Relaxed point defects in Si2AlS (R-3m)

Each is one defect in a periodic cell, named by the atoms that it adds and removes. Nearby atoms may have rearranged, and its site needn't be the most stable one. Unless it was free, the lattice is the bulk crystal's, which may come from another functional.

One S vacancy (Al18S17Si36), relaxed in HSE06:
71
Lattice="-5.5987 -9.6972 0 16.7961 9.6972 0 0 4.3099 14.8331" pbc="T T T"
Si 0 0 1.103
Si -3.737 -6.46 1.187
Si -1.873 -3.23 1.188
Si 1.873 -3.23 1.188
Si 3.734 -0.007 1.187
Si 7.463 -0.007 1.187
Si 5.599 3.232 1.19
Si 9.336 3.237 1.187
Si 11.197 6.465 1.176
Si -1.867 -5.387 2.027
Si 3.739 -2.159 2.028
Si 0 -2.131 1.987
Si 1.845 1.065 1.987
Si 5.599 1.076 2.028
Si 9.352 1.065 1.987
Si 7.466 4.31 2.027
Si 11.197 4.316 2.028
Si 13.057 7.539 2.028
Al 0 -2.005 4.435
Al 1.737 1.003 4.433
Al 9.46 1.003 4.433
Al -1.868 -5.386 4.473
Al 3.724 -2.15 4.474
Al 5.599 1.075 4.473
Al 7.467 4.312 4.473
Al 11.197 4.301 4.473
Al 13.072 7.547 4.474
S -3.752 -6.507 5.394
S -1.839 -3.194 5.394
S 1.839 -3.194 5.394
S 3.685 0.006 5.394
S 7.512 0.006 5.394
S 5.599 3.233 5.422
S 9.35 3.19 5.394
S 11.197 6.465 5.417
S 0 -2.153 9.433
S 1.864 1.07 9.425
S 5.599 1.077 9.432
S 3.737 4.312 9.422
S 7.461 4.312 9.422
S 11.197 4.309 9.426
S 9.327 7.543 9.422
S 13.068 7.543 9.422
S 14.932 10.768 9.425
Al -1.867 -3.233 10.383
Al 0 0 10.391
Al 3.732 -0.003 10.383
Al 1.872 3.23 10.37
Al 5.599 3.234 10.383
Al 9.326 3.23 10.37
Al 7.466 6.464 10.383
Al 11.197 6.47 10.369
Al 13.064 9.694 10.383
Si -1.866 -3.232 12.83
Si 0 0.001 12.835
Si 3.731 -0.001 12.828
Si 1.876 3.227 12.811
Si 5.599 3.235 12.829
Si 9.321 3.227 12.811
Si 7.465 6.465 12.83
Si 11.197 6.476 12.811
Si 13.065 9.696 12.828
Si 11.197 4.31 13.609
Si 0 -2.155 13.673
Si 1.866 1.079 13.67
Si 5.599 1.077 13.664
Si 3.731 4.311 13.669
Si 7.466 4.311 13.669
Si 9.331 7.541 13.669
Si 13.063 7.541 13.669
Si 14.93 10.776 13.67
